Relaxed surfaces of AlNbTi2Sr4O12 (I4/mmm)

Miller indices refer to the conventional cell with roughly a = 5.5 Å, c = 15.6 Å. A slab's termination, or an adsorbate's site, needn't be the most stable one. Unless it was free, the lattice is the bulk crystal's, which may come from another functional.

A (103) slab (6 Al, 6 Nb, 72 O, 24 Sr and 12 Ti atoms), relaxed in r2SCAN+rVV10 with the first 46 atoms held:
120
Lattice="5.4976 0 0 0 22.709 0 0 0 26.7374" pbc="T T F"
O 1.374 1.684 11.479
O 4.123 1.684 11.479
Al 2.749 7.362 11.479
O 1.374 13.039 11.479
O 4.123 13.039 11.479
Al 0 18.716 11.479
O 0 4.011 11.938
Sr 2.749 4.017 11.944
Sr 0 15.371 11.944
O 2.749 15.366 11.938
O 1.4 6.382 12.406
O 4.098 6.382 12.406
O 1.349 17.737 12.406
O 4.149 17.737 12.406
Ti 2.749 0.756 12.498
Ti 0 12.111 12.498
Sr 0 8.711 12.904
O 2.749 8.683 12.875
O 0 20.038 12.875
Sr 2.749 20.065 12.904
Nb 0 5.365 13.369
O 1.374 11.043 13.369
O 4.123 11.043 13.369
Nb 2.749 16.72 13.369
O 1.374 22.397 13.369
O 4.123 22.397 13.369
Sr 0 2.02 13.833
Sr 2.749 13.375 13.833
O 2.749 2.048 13.862
O 0 13.402 13.862
Ti 2.749 9.974 14.239
Ti 0 21.329 14.239
O 1.4 4.349 14.331
O 4.098 4.349 14.331
O 1.349 15.703 14.331
O 4.149 15.703 14.331
O 0 6.72 14.799
Sr 2.749 6.714 14.794
Sr 0 18.069 14.794
O 2.749 18.074 14.799
Al 2.749 3.369 15.258
O 1.374 9.046 15.258
O 4.123 9.046 15.258
Al 0 14.723 15.258
O 1.374 20.401 15.258
O 4.123 20.401 15.258
O 5.456 16.868 7.33
O 2.757 5.57 7.386
Sr 0.047 19.056 8.027
Sr 2.748 8.143 8.155
O 0.01 7.698 8.272
O 1.696 21.831 8.272
Al 0.129 22.433 8.27
O 2.656 19.071 8.365
O 4.355 21.354 8.383
O 1.384 10.227 8.644
O 4.114 10.22 8.64
Ti 2.747 4.704 8.828
Ti 0.003 16.021 8.86
O 5.427 1.154 9.125
Sr 5.494 12.332 9.12
O 2.759 12.69 9.122
Sr 2.772 1.323 9.325
O 1.377 3.514 9.448
Nb 0.002 9.253 9.391
O 4.147 3.568 9.467
O 1.42 15.14 9.523
Nb 2.77 20.515 9.502
O 4.102 15.142 9.557
O 0.023 17.537 10.009
O 2.733 5.9 10.147
Sr 5.494 6.228 10.145
Sr 2.761 17.182 10.139
Ti 2.749 13.817 10.405
Ti 0 2.731 10.46
O 1.258 19.882 10.534
O 1.412 8.215 10.578
O 4.081 8.207 10.567
O 4.1 19.739 10.628
Sr 2.749 10.58 10.894
O 2.791 22.122 10.921
O 5.494 10.684 11.007
Sr 5.469 22.047 11.217
Sr 2.721 0.039 15.521
O 2.745 11.402 15.731
Sr 0 11.505 15.844
O 0.042 22.673 15.817
O 1.351 2.346 16.109
O 4.007 2.204 16.204
O 1.332 13.878 16.17
O 4.161 13.87 16.16
Ti 0.001 8.268 16.333
Ti 2.749 19.354 16.278
Sr 0.012 4.903 16.599
Sr 2.746 15.857 16.593
O 5.482 16.185 16.591
O 2.772 4.548 16.728
Nb 0.021 1.57 17.235
O 1.353 6.943 17.181
O 4.169 6.945 17.214
Nb 2.751 12.832 17.347
O 1.398 18.517 17.271
O 4.125 18.571 17.289
Sr 0.023 20.763 17.412
O 0.01 9.395 17.615
Sr 2.745 9.753 17.617
O 2.678 20.931 17.612
Ti 2.752 6.064 17.877
Ti 5.496 17.382 17.909
O 1.365 11.865 18.098
O 4.133 11.858 18.093
O 1.606 0.731 18.354
O 5.404 3.014 18.372
O 4.445 0.254 18.466
O 2.759 14.387 18.465
Al 2.877 22.361 18.468
Sr 5.497 13.943 18.583
Sr 2.796 3.029 18.71
O 2.707 5.217 19.407
O 0.009 16.515 19.352

A (110) slab (3 Al, 3 Nb, 36 O, 12 Sr and 6 Ti atoms), relaxed in r2SCAN+rVV10 with the first 20 atoms held:
60
Lattice="7.7748 0 0 -3.8874 7.8052 0 0 0 25.1547" pbc="T T F"
O 3.887 0 11.587
Sr 1.944 1.962 11.624
Sr 5.831 1.962 11.624
O 0 3.903 11.624
O 3.887 3.903 11.624
Sr -1.944 5.843 11.624
Sr 1.944 5.843 11.624
O 0 0 11.66
Al 0 0 13.567
O 1.908 0 13.567
Nb 3.887 0 13.567
O 5.867 0 13.567
O 0 1.922 13.567
O 3.887 1.97 13.567
Ti 0 3.8 13.567
O -1.944 3.903 13.567
O 1.944 3.903 13.567
Ti 3.887 4.005 13.567
O 0 5.835 13.567
O 3.887 5.883 13.567
O 0 0 7.69
O 3.887 0 7.74
O 3.887 3.835 7.703
O 0 3.97 7.703
Sr 2.022 1.92 7.894
Sr 5.753 1.92 7.894
Sr -1.866 5.886 7.894
Sr 1.866 5.886 7.894
O 0 1.97 9.644
Ti 3.887 3.822 9.599
Ti 0 3.983 9.599
O 3.887 5.835 9.644
Nb 0 0 9.665
O 1.977 0 9.679
Al 3.887 0 9.655
O 5.798 0 9.679
O 3.887 1.918 9.683
O -1.944 3.903 9.653
O 1.944 3.903 9.653
O 0 5.887 9.683
O 0 0 15.494
O 3.887 0 15.524
O 0 3.901 15.549
O 3.887 3.904 15.549
Sr 1.948 1.966 15.627
Sr 5.827 1.966 15.627
Sr -1.939 5.839 15.627
Sr 1.939 5.839 15.627
Al 3.887 0 17.334
Nb 0 0 17.379
O 3.887 1.92 17.431
Ti 3.887 3.782 17.386
Ti 0 4.023 17.386
O 0 5.885 17.431
O 1.981 0 17.45
O 5.794 0 17.45
O 0 1.948 17.495
O -1.944 3.903 17.472
O 1.944 3.903 17.472
O 3.887 5.857 17.495

A (001) slab (2 Al, 2 Nb, 24 O, 8 Sr and 4 Ti atoms), relaxed in r2SCAN+rVV10 with the first 20 atoms held:
40
Lattice="5.4976 0 0 0 5.4976 0 0 0 29.18" pbc="T T F"
Nb 0 0 11.705
O 1.4 1.4 11.705
O 4.098 1.4 11.705
Al 2.749 2.749 11.705
O 1.4 4.098 11.705
O 4.098 4.098 11.705
O 2.749 2.749 13.627
O 0 0 13.675
Sr 2.749 0 13.667
Sr 0 2.749 13.667
Ti 2.749 2.749 15.505
O 1.374 1.374 15.607
O 4.123 1.374 15.607
O 1.374 4.123 15.607
O 4.123 4.123 15.607
Ti 0 0 15.709
Sr 2.749 0 17.548
Sr 0 2.749 17.548
O 2.749 2.749 17.54
O 0 0 17.588
Ti 0 0 7.849
O 1.371 1.371 7.818
O 4.127 1.371 7.818
O 1.371 4.127 7.818
O 4.127 4.127 7.818
Ti 2.749 2.749 7.954
Sr 2.749 0 9.622
Sr 0 2.749 9.622
O 0 0 9.711
O 2.749 2.749 9.772
O 1.351 1.351 19.512
O 4.146 1.351 19.512
Nb 2.749 2.749 19.532
O 1.351 4.146 19.512
O 4.146 4.146 19.512
Al 0 0 19.582
Sr 2.749 0 21.319
Sr 0 2.749 21.319
O 0 0 21.463
O 2.749 2.749 21.509

A (001) slab (3 Al, 3 Nb, 36 O, 12 Sr and 6 Ti atoms), relaxed in r2SCAN+rVV10 with the first 25 atoms held:
60
Lattice="5.4976 0 0 0 5.4976 0 0 0 36.9851" pbc="T T F"
O 2.749 2.749 13.627
O 0 0 13.675
Sr 2.749 0 13.667
Sr 0 2.749 13.667
Ti 2.749 2.749 15.505
O 1.374 1.374 15.607
O 4.123 1.374 15.607
O 1.374 4.123 15.607
O 4.123 4.123 15.607
Ti 0 0 15.709
Sr 2.749 0 17.548
Sr 0 2.749 17.548
O 2.749 2.749 17.54
O 0 0 17.588
Al 0 0 19.51
O 1.349 1.349 19.51
O 4.149 1.349 19.51
Nb 2.749 2.749 19.51
O 1.349 4.149 19.51
O 4.149 4.149 19.51
O 0 0 21.432
Sr 2.749 0 21.472
Sr 0 2.749 21.472
O 2.749 2.749 21.48
Ti 0 0 23.31
O 1.372 1.372 7.828
O 4.126 1.372 7.828
O 1.372 4.126 7.828
O 4.126 4.126 7.828
Ti 0 0 7.866
Ti 2.749 2.749 7.962
Sr 2.749 0 9.626
Sr 0 2.749 9.626
O 0 0 9.723
O 2.749 2.749 9.783
Nb 0 0 11.732
O 1.397 1.397 11.707
O 4.101 1.397 11.707
Al 2.749 2.749 11.705
O 1.397 4.101 11.707
O 4.101 4.101 11.707
O 1.375 1.375 23.411
O 4.123 1.375 23.411
O 1.375 4.123 23.411
O 4.123 4.123 23.411
Ti 2.749 2.749 23.523
O 0 0 25.341
Sr 2.749 0 25.322
Sr 0 2.749 25.322
O 2.749 2.749 25.398
Nb 0 0 27.334
O 1.397 1.397 27.309
O 4.1 1.397 27.309
O 1.397 4.1 27.309
O 4.1 4.1 27.309
Al 2.749 2.749 27.384
Sr 2.749 0 29.114
Sr 0 2.749 29.114
O 0 0 29.309
O 2.749 2.749 29.262

A (110) slab (5 Al, 5 Nb, 60 O, 20 Sr and 10 Ti atoms), relaxed in r2SCAN+rVV10 with the first 40 atoms held:
100
Lattice="7.7748 0 0 -3.8874 7.8052 0 0 0 32.9296" pbc="T T F"
Al 0 0 13.567
O 1.908 0 13.567
Nb 3.887 0 13.567
O 5.867 0 13.567
O 0 1.922 13.567
O 3.887 1.97 13.567
Ti 0 3.8 13.567
O -1.944 3.903 13.567
O 1.944 3.903 13.567
Ti 3.887 4.005 13.567
O 0 5.835 13.567
O 3.887 5.883 13.567
O 0 0 15.475
O 3.887 0 15.547
Sr 1.944 1.962 15.511
Sr 5.831 1.962 15.511
O 0 3.903 15.511
O 3.887 3.903 15.511
Sr -1.944 5.843 15.511
Sr 1.944 5.843 15.511
Nb 0 0 17.455
O 1.98 0 17.455
Al 3.887 0 17.455
O 5.795 0 17.455
O 3.887 1.922 17.455
O 0 1.97 17.455
Ti 3.887 3.8 17.455
O -1.944 3.903 17.455
O 1.944 3.903 17.455
Ti 0 4.005 17.455
O 3.887 5.835 17.455
O 0 5.883 17.455
O 0 0 19.435
O 3.887 0 19.362
Sr 1.944 1.962 19.398
Sr 5.831 1.962 19.398
O 0 3.903 19.398
O 3.887 3.903 19.398
Sr -1.944 5.843 19.398
Sr 1.944 5.843 19.398
O 0 0 7.697
O 3.887 0 7.75
O 3.887 3.83 7.708
O 0 3.975 7.708
Sr 2.019 1.909 7.907
Sr 5.756 1.909 7.907
Sr -1.869 5.896 7.907
Sr 1.869 5.896 7.907
O 0 1.972 9.647
Ti 3.887 3.826 9.593
Ti 0 3.98 9.593
O 3.887 5.834 9.647
Nb 0 0 9.681
O 1.978 0 9.688
Al 3.887 0 9.665
O 5.797 0 9.688
O 3.887 1.921 9.699
O -1.944 3.903 9.665
O 1.944 3.903 9.665
O 0 5.884 9.699
O 3.887 0 11.588
O 0 3.89 11.631
O 3.887 3.915 11.631
O 0 0 11.658
Sr 1.956 1.992 11.661
Sr 5.819 1.992 11.661
Sr -1.931 5.813 11.661
Sr 1.931 5.813 11.661
Al 0 0 21.323
O 1.902 0 21.335
Nb 3.887 0 21.331
O 5.872 0 21.335
O 0 1.927 21.348
O 3.887 1.976 21.331
Ti 0 3.802 21.322
O -1.944 3.903 21.349
O 1.944 3.903 21.349
Ti 3.887 4.003 21.322
O 0 5.829 21.331
O 3.887 5.878 21.348
O 0 0 23.258
O 3.887 0 23.285
O 0 3.905 23.31
O 3.887 3.9 23.31
Sr 1.946 1.967 23.394
Sr 5.829 1.967 23.394
Sr -1.942 5.838 23.394
Sr 1.942 5.838 23.394
Nb 0 0 25.141
Al 3.887 0 25.098
Ti 3.887 3.782 25.145
Ti 0 4.023 25.145
O 1.981 0 25.214
O 5.794 0 25.214
O 3.887 1.919 25.193
O -1.944 3.903 25.232
O 1.944 3.903 25.232
O 0 5.886 25.193
O 0 1.949 25.255
O 3.887 5.856 25.255
